Relaxed structures from a DFT study of interstitial Cu at the 30° Shockley partial in Si (Fd-3m)

They can include metastable forms and reference structures, such as a clean host or a free molecule. Learned potentials proposed many of the starting structures, and made any amorphous part.

The defect in the dipole's cell (CuSi576, net moment 1 μB), relaxed in r2SCAN:
577
Lattice="20.5541 -18.8822 0.9265 19.5229 18.8822 -0.7957 0 0 15.3992" pbc="T T T"
Si 11.995 9.025 -0.311
Si 27.566 9.828 -0.27
Si 16.501 5.887 -0.151
Si 25.377 6.683 -0.191
Si 25.359 9.029 -0.194
Si 14.234 9.808 -0.199
Si 14.261 12.176 -0.176
Si 21.017 2.745 -0.054
Si 16.552 3.531 -0.086
Si 23.222 3.539 -0.086
Si 23.169 5.891 -0.136
Si 18.725 6.669 -0.127
Si 18.707 9.025 -0.139
Si 20.93 9.809 -0.138
Si 20.94 12.165 -0.106
Si 16.502 12.953 -0.114
Si 23.159 12.952 -0.134
Si 23.195 15.308 -0.065
Si 16.561 15.312 -0.039
Si 18.803 16.108 -0.016
Si 12.381 -0.413 0.142
Si 18.914 -0.397 0.079
Si 14.553 0.387 0.069
Si 21.118 0.391 0.054
Si 25.753 -2.733 0.24
Si 12.424 -2.78 0.266
Si 28.09 -6.66 0.408
Si 10.289 -6.034 0.434
Si 10.285 -3.726 0.436
Si 30.345 -3.455 0.439
Si 30.327 -5.847 0.517
Si 8.049 -6.724 0.553
Si 5.878 -2.772 0.671
Si 32.609 -2.716 0.838
Si 5.952 -0.391 0.85
Si 3.788 0.41 0.942
Si 39.551 -0.406 1.067
Si 37.359 0.398 1.119
Si 4.064 2.765 1.164
Si 6.333 3.529 1.246
Si 32.823 -0.374 1.276
Si 6.378 5.894 1.322
Si 33.113 3.61 1.428
Si 33.132 5.949 1.474
Si 8.628 6.645 1.522
Si 30.902 2.879 1.64
Si 28.699 6.721 1.599
Si 28.688 9.059 1.626
Si 10.879 9.837 1.587
Si 9.187 -0.624 1.718
Si 10.951 2.692 1.682
Si 13.138 5.876 1.684
Si 26.498 5.914 1.721
Si 15.358 9.029 1.739
Si 24.252 9.804 1.744
Si 24.343 2.758 1.837
Si 13.175 3.513 1.763
Si 26.536 3.566 1.762
Si 19.842 5.883 1.806
Si 15.368 6.667 1.759
Si 22.058 6.669 1.792
Si 22.037 9.021 1.783
Si 17.59 9.81 1.783
Si 17.608 12.17 1.814
Si 24.254 12.152 1.772
Si 19.837 12.955 1.828
Si 28.82 -0.352 1.899
Si 24.471 0.406 1.916
Si 17.68 2.744 1.861
Si 19.896 3.529 1.862
Si 19.888 15.312 1.902
Si 22.113 16.109 1.883
Si 15.598 -0.401 2.042
Si 22.269 -0.393 1.971
Si 11.248 0.366 2.038
Si 17.803 0.391 2.002
Si 17.963 -16.115 2.094
Si 20.189 -15.319 2.078
Si 20.171 -3.536 2.11
Si 15.726 -2.755 2.129
Si 22.384 -2.745 2.108
Si 20.24 -12.961 2.151
Si 15.821 -12.157 2.202
Si 22.47 -12.178 2.169
Si 15.822 -9.808 2.228
Si 22.488 -9.818 2.199
Si 18.038 -9.026 2.193
Si 24.721 -9.04 2.249
Si 18.016 -6.674 2.18
Si 24.711 -6.677 2.225
Si 13.572 -5.906 2.242
Si 20.234 -5.891 2.17
Si 13.528 -3.553 2.193
Si 26.885 -3.531 2.203
Si 30.888 0.616 2.241
Si 11.388 -9.063 2.345
Si 26.944 -5.893 2.309
Si 9.171 -2.884 2.328
Si 29.134 -2.69 2.283
Si 29.204 -9.855 2.406
Si 11.376 -6.726 2.37
Si 31.455 -6.663 2.476
Si 6.943 -5.955 2.498
Si 6.962 -3.617 2.546
Si 33.703 -5.907 2.667
Si 33.751 -3.543 2.744
Si 7.257 0.365 2.699
Si 36.017 -2.773 2.821
Si 2.716 -0.405 2.86
Si 0.525 0.4 2.912
Si 36.288 -0.418 3.038
Si 34.124 0.385 3.127
Si 7.479 2.705 3.153
Si 34.197 2.766 3.303
Si 32.028 6.719 3.419
Si 9.749 3.431 3.539
Si 29.792 3.724 3.533
Si 9.755 5.822 3.481
Si 29.787 6.032 3.535
Si 11.995 9.025 3.54
Si 11.99 6.645 3.582
Si 27.581 9.812 3.58
Si 14.319 2.734 3.729
Si 27.639 2.817 3.693
Si 16.495 5.883 3.699
Si 23.18 5.888 3.714
Si 18.72 6.667 3.724
Si 25.389 6.681 3.66
Si 18.706 9.024 3.709
Si 25.366 9.03 3.658
Si 14.233 9.812 3.653
Si 20.93 9.81 3.711
Si 14.255 12.181 3.68
Si 20.945 12.167 3.741
Si 16.496 12.955 3.743
Si 23.167 12.954 3.714
Si 27.689 0.448 3.805
Si 21.025 2.746 3.795
Si 16.544 3.525 3.766
Si 23.232 3.534 3.764
Si 16.55 15.314 3.821
Si 23.216 15.311 3.779
Si 18.789 16.108 3.841
Si 18.956 -0.395 3.918
Si 25.51 -0.387 3.889
Si 14.441 0.384 3.95
Si 21.159 0.393 3.895
Si 21.275 -16.114 3.996
Si 16.882 -15.314 4.042
Si 23.518 -15.321 4.023
Si 19.056 -2.749 4.028
Si 12.228 -0.43 4.048
Si 16.916 -12.958 4.109
Si 23.576 -12.962 4.097
Si 19.136 -12.173 4.085
Si 19.144 -9.817 4.115
Si 21.368 -9.037 4.121
Si 21.346 -6.682 4.106
Si 16.905 -5.892 4.107
Si 23.574 -5.915 4.139
Si 23.461 -3.564 4.072
Si 16.849 -3.54 4.054
Si 12.417 -2.776 4.124
Si 25.669 -2.765 4.091
Si 25.819 -12.189 4.165
Si 12.509 -9.832 4.241
Si 25.846 -9.821 4.187
Si 14.714 -9.028 4.163
Si 14.694 -6.679 4.156
Si 28.088 -9.046 4.304
Si 28.1 -6.667 4.257
Si 10.245 -5.914 4.291
Si 10.226 -3.554 4.3
Si 30.366 -3.468 4.318
Cu 27.926 -2.035 4.295
Si 8.046 -6.724 4.405
Si 30.338 -5.854 4.368
Si 5.919 -2.791 4.513
Si 6.132 -0.429 4.637
Si 32.646 -2.732 4.67
Si 3.924 0.392 4.745
Si 30.934 0.608 4.69
Si 32.985 -0.4 5.025
Si 39.491 -0.406 4.957
Si 37.298 0.397 5.022
Si 4.083 2.756 5.003
Si 6.347 3.518 5.079
Si 33.127 3.608 5.249
Si 6.387 5.886 5.164
Si 33.136 5.947 5.32
Si 30.924 2.858 5.363
Si 8.633 6.643 5.368
Si 10.879 9.833 5.44
Si 10.924 2.679 5.547
Si 13.128 5.866 5.537
Si 28.695 6.724 5.499
Si 28.687 9.06 5.5
Si 13.16 3.498 5.618
Si 26.533 3.558 5.63
Si 26.496 5.908 5.584
Si 15.362 6.659 5.609
Si 22.06 6.667 5.639
Si 15.357 9.022 5.587
Si 22.036 9.019 5.631
Si 17.59 9.805 5.632
Si 24.251 9.801 5.594
Si 24.249 12.149 5.627
Si 29.006 -0.356 5.697
Si 17.684 2.745 5.707
Si 24.34 2.749 5.697
Si 19.899 3.53 5.71
Si 19.844 5.884 5.653
Si 17.612 12.165 5.661
Si 19.841 12.954 5.675
Si 19.896 15.311 5.744
Si 22.123 16.109 5.723
Si 15.633 -0.402 5.847
Si 22.246 -0.397 5.849
Si 17.828 0.393 5.823
Si 24.443 0.396 5.823
Si 20.181 -15.318 5.936
Si 17.952 -16.116 5.954
Si 20.235 -12.961 6.004
Si 15.824 -12.157 6.048
Si 22.466 -12.174 6.022
Si 18.038 -9.027 6.045
Si 18.014 -6.674 6.035
Si 20.231 -5.892 6.026
Si 13.535 -3.557 6.041
Si 20.166 -3.538 5.97
Si 15.732 -2.755 5.971
Si 22.377 -2.749 5.988
Si 11.091 0.347 5.989
Si 15.822 -9.808 6.079
Si 22.488 -9.814 6.05
Si 24.724 -9.037 6.101
Si 24.719 -6.673 6.08
Si 13.577 -5.909 6.085
Si 26.93 -3.531 6.085
Si 11.388 -9.067 6.171
Si 11.38 -6.731 6.171
Si 26.959 -5.895 6.152
Si 29.221 -2.72 6.227
Si 29.205 -9.857 6.257
Si 31.451 -6.669 6.332
Si 9.144 -2.873 6.306
Si 6.936 -5.958 6.352
Si 6.944 -3.621 6.425
Si 33.694 -5.902 6.526
Si 33.74 -3.534 6.614
Si 35.999 -2.766 6.683
Si 2.777 -0.404 6.657
Si 0.584 0.399 6.722
Si 7.091 0.394 6.652
Si 36.151 -0.401 6.933
Si 9.142 -0.621 6.962
Si 33.943 0.421 7.042
Si 7.449 2.723 7.024
Si 34.156 2.783 7.162
Si 9.748 5.827 7.335
Si 32.028 6.715 7.267
Si 9.734 3.439 7.395
Si 29.847 3.542 7.37
Si 29.829 5.905 7.378
Si 11.987 6.643 7.435
Si 11.996 9.021 7.391
Si 27.566 9.826 7.43
Si 27.655 2.766 7.539
Si 16.5 5.888 7.548
Si 25.379 6.676 7.515
Si 25.36 9.024 7.509
Si 14.235 9.807 7.501
Si 14.261 12.174 7.524
Si 27.838 0.418 7.623
Si 14.332 2.734 7.575
Si 21.017 2.743 7.647
Si 16.551 3.531 7.613
Si 23.224 3.532 7.617
Si 23.17 5.885 7.566
Si 18.725 6.668 7.573
Si 18.707 9.025 7.56
Si 20.93 9.809 7.562
Si 20.939 12.165 7.593
Si 16.503 12.952 7.586
Si 23.158 12.952 7.565
Si 23.194 15.308 7.634
Si 25.631 -0.395 7.72
Si 16.564 15.311 7.663
Si 18.804 16.108 7.685
Si 21.289 -16.115 7.839
Si 12.381 -0.412 7.841
Si 18.915 -0.398 7.779
Si 14.553 0.388 7.768
Si 21.12 0.389 7.757
Si 16.859 -15.317 7.897
Si 23.529 -15.324 7.863
Si 23.582 -12.965 7.941
Si 19.131 -12.174 7.937
Si 16.838 -3.538 7.907
Si 23.537 -3.538 7.916
Si 19.045 -2.751 7.883
Si 16.908 -12.96 7.961
Si 25.825 -12.197 8.009
Si 19.146 -9.817 7.965
Si 25.848 -9.828 8.036
Si 14.707 -9.034 8.014
Si 21.371 -9.033 7.971
Si 14.683 -6.684 8.008
Si 21.357 -6.675 7.955
Si 16.893 -5.892 7.959
Si 23.585 -5.895 7.986
Si 12.423 -2.779 7.966
Si 25.762 -2.74 7.956
Si 12.493 -9.82 8.091
Si 28.095 -6.671 8.113
Si 10.289 -6.035 8.133
Si 10.285 -3.727 8.136
Si 28.088 -9.049 8.156
Si 30.337 -5.873 8.232
Si 30.377 -3.495 8.223
Si 8.048 -6.725 8.252
Si 5.878 -2.772 8.37
Si 5.952 -0.392 8.55
Si 32.627 -2.723 8.55
Si 3.787 0.41 8.641
Si 39.55 -0.406 8.767
Si 37.359 0.398 8.819
Si 4.064 2.764 8.864
Si 6.333 3.528 8.946
Si 32.823 -0.376 8.982
Si 6.378 5.892 9.023
Si 33.112 3.608 9.129
Si 33.132 5.947 9.175
Si 8.628 6.643 9.223
Si 30.903 2.873 9.342
Si 28.699 6.718 9.3
Si 28.687 9.056 9.325
Si 10.882 9.824 9.293
Si 9.187 -0.625 9.417
Si 10.951 2.692 9.382
Si 13.138 5.875 9.384
Si 26.503 5.898 9.425
Si 15.358 9.028 9.439
Si 24.252 9.805 9.443
Si 24.348 2.746 9.54
Si 13.175 3.513 9.464
Si 26.546 3.544 9.473
Si 19.841 5.882 9.506
Si 15.368 6.666 9.459
Si 22.058 6.667 9.492
Si 22.037 9.02 9.482
Si 17.59 9.81 9.483
Si 17.608 12.169 9.514
Si 24.253 12.152 9.472
Si 19.837 12.955 9.528
Si 28.831 -0.385 9.627
Si 24.476 0.392 9.629
Si 17.68 2.744 9.56
Si 19.896 3.528 9.562
Si 19.889 15.312 9.602
Si 22.114 16.109 9.583
Si 15.598 -0.401 9.742
Si 22.272 -0.4 9.671
Si 11.247 0.366 9.738
Si 17.803 0.391 9.702
Si 17.962 -16.115 9.794
Si 20.189 -15.319 9.778
Si 20.181 -3.536 9.812
Si 15.725 -2.755 9.83
Si 22.399 -2.752 9.818
Si 20.239 -12.962 9.85
Si 15.821 -12.157 9.902
Si 22.47 -12.179 9.869
Si 15.822 -9.808 9.928
Si 22.488 -9.819 9.899
Si 18.038 -9.026 9.892
Si 24.721 -9.042 9.948
Si 18.017 -6.674 9.88
Si 24.712 -6.68 9.927
Si 13.571 -5.906 9.942
Si 20.235 -5.891 9.871
Si 13.527 -3.553 9.893
Si 26.907 -3.531 9.918
Si 11.387 -9.065 10.045
Si 26.944 -5.893 10.005
Si 9.17 -2.884 10.027
Si 29.129 -2.707 10.023
Si 30.888 0.612 9.951
Si 29.204 -9.858 10.109
Si 11.376 -6.727 10.069
Si 31.46 -6.68 10.186
Si 6.942 -5.955 10.197
Si 6.962 -3.616 10.245
Si 33.705 -5.911 10.369
Si 7.257 0.365 10.398
Si 33.762 -3.547 10.454
Si 36.024 -2.775 10.525
Si 2.716 -0.404 10.559
Si 0.525 0.4 10.612
Si 36.29 -0.418 10.739
Si 34.126 0.384 10.829
Si 7.479 2.705 10.853
Si 34.198 2.765 11.004
Si 32.027 6.718 11.119
Si 9.749 3.43 11.239
Si 29.789 3.718 11.233
Si 9.755 5.821 11.182
Si 29.786 6.027 11.236
Si 11.998 9.019 11.244
Si 11.991 6.64 11.285
Si 27.581 9.812 11.279
Si 14.319 2.733 11.429
Si 27.65 2.771 11.399
Si 16.495 5.883 11.399
Si 23.18 5.886 11.413
Si 18.72 6.667 11.423
Si 25.39 6.681 11.357
Si 18.706 9.024 11.409
Si 25.366 9.029 11.356
Si 14.234 9.81 11.354
Si 20.929 9.811 11.41
Si 14.257 12.179 11.381
Si 20.945 12.168 11.44
Si 16.498 12.953 11.443
Si 23.167 12.955 11.413
Si 27.696 0.403 11.522
Si 21.026 2.744 11.494
Si 16.544 3.525 11.465
Si 23.232 3.532 11.463
Si 16.555 15.313 11.524
Si 23.216 15.312 11.479
Si 18.792 16.108 11.543
Si 18.957 -0.396 11.617
Si 25.525 -0.399 11.6
Si 14.441 0.384 11.649
Si 21.16 0.391 11.593
Si 21.275 -16.114 11.696
Si 16.882 -15.313 11.742
Si 23.518 -15.321 11.722
Si 19.058 -2.75 11.726
Si 12.228 -0.43 11.748
Si 16.917 -12.957 11.809
Si 23.576 -12.962 11.797
Si 19.137 -12.172 11.784
Si 19.146 -9.815 11.814
Si 21.37 -9.034 11.82
Si 21.353 -6.677 11.805
Si 16.904 -5.892 11.806
Si 23.579 -5.899 11.835
Si 16.85 -3.54 11.753
Si 23.527 -3.542 11.767
Si 12.415 -2.776 11.823
Si 25.747 -2.745 11.802
Si 25.819 -12.189 11.864
Si 12.509 -9.833 11.941
Si 25.846 -9.822 11.887
Si 14.714 -9.029 11.862
Si 14.694 -6.68 11.855
Si 28.087 -9.043 12.005
Si 28.096 -6.664 11.958
Si 10.245 -5.914 11.991
Si 10.225 -3.554 12
Si 30.35 -3.458 12.003
Si 8.046 -6.724 12.104
Si 30.334 -5.847 12.062
Si 5.919 -2.791 12.213
Si 6.132 -0.429 12.337
Si 32.634 -2.735 12.365
Si 3.924 0.393 12.445
Si 30.934 0.612 12.407
Si 32.984 -0.403 12.725
Si 39.492 -0.406 12.658
Si 37.3 0.398 12.722
Si 4.084 2.756 12.703
Si 6.347 3.519 12.779
Si 33.131 3.614 12.949
Si 6.387 5.887 12.863
Si 33.139 5.952 13.02
Si 30.931 2.865 13.063
Si 8.633 6.644 13.068
Si 10.877 9.837 13.138
Si 10.924 2.678 13.247
Si 13.129 5.863 13.239
Si 28.695 6.725 13.198
Si 28.687 9.061 13.199
Si 13.16 3.497 13.319
Si 26.535 3.56 13.319
Si 26.495 5.91 13.28
Si 15.362 6.658 13.309
Si 22.059 6.669 13.336
Si 15.358 9.022 13.288
Si 22.036 9.021 13.329
Si 17.59 9.805 13.332
Si 24.25 9.804 13.291
Si 24.249 12.151 13.325
Si 28.984 -0.354 13.375
Si 17.684 2.745 13.406
Si 24.341 2.752 13.397
Si 19.899 3.53 13.408
Si 19.844 5.884 13.352
Si 17.613 12.164 13.361
Si 19.842 12.954 13.375
Si 19.898 15.311 13.445
Si 22.125 16.11 13.424
Si 15.633 -0.402 13.546
Si 22.246 -0.399 13.549
Si 17.828 0.393 13.522
Si 24.44 0.398 13.517
Si 20.182 -15.317 13.635
Si 17.953 -16.115 13.653
Si 20.236 -12.96 13.704
Si 15.826 -12.154 13.747
Si 22.466 -12.173 13.722
Si 22.488 -9.814 13.749
Si 18.039 -9.025 13.744
Si 18.015 -6.673 13.734
Si 20.233 -5.891 13.723
Si 13.534 -3.557 13.74
Si 20.176 -3.537 13.664
Si 15.731 -2.755 13.669
Si 22.39 -2.751 13.67
Si 11.091 0.347 13.689
Si 15.823 -9.806 13.778
Si 24.723 -9.034 13.799
Si 24.718 -6.671 13.775
Si 13.577 -5.909 13.784
Si 26.92 -3.512 13.762
Si 29.153 -2.684 13.841
Si 11.388 -9.066 13.87
Si 11.38 -6.73 13.87
Si 26.952 -5.879 13.851
Si 29.203 -9.855 13.956
Si 31.449 -6.662 14.027
Si 9.144 -2.873 14.006
Si 6.936 -5.957 14.051
Si 6.944 -3.621 14.124
Si 33.693 -5.901 14.225
Si 33.734 -3.532 14.308
Si 35.996 -2.765 14.381
Si 2.778 -0.403 14.357
Si 0.585 0.4 14.422
Si 7.092 0.394 14.352
Si 36.153 -0.4 14.633
Si 9.142 -0.621 14.662
Si 33.946 0.422 14.737
Si 7.449 2.723 14.723
Si 34.157 2.784 14.861
Si 9.748 5.827 15.034
Si 32.029 6.719 14.966
Si 9.734 3.44 15.095
Si 29.848 3.549 15.067
Si 29.83 5.91 15.077
Si 11.986 6.646 15.133
Si 27.652 2.786 15.235
Si 27.838 0.445 15.297
Si 14.333 2.733 15.276
Si 25.633 -0.383 15.413
Si 21.289 -16.114 15.539
Si 16.861 -15.316 15.597
Si 23.53 -15.323 15.563
Si 23.582 -12.964 15.641
Si 19.132 -12.173 15.637
Si 16.839 -3.538 15.604
Si 23.531 -3.534 15.612
Si 19.046 -2.751 15.576
Si 16.908 -12.959 15.661
Si 25.825 -12.194 15.708
Si 19.147 -9.816 15.664
Si 25.847 -9.825 15.734
Si 14.708 -9.032 15.713
Si 21.371 -9.032 15.67
Si 14.683 -6.683 15.708
Si 21.357 -6.674 15.654
Si 16.894 -5.892 15.657
Si 23.585 -5.892 15.683
Si 12.494 -9.817 15.791
Si 28.086 -9.043 15.854
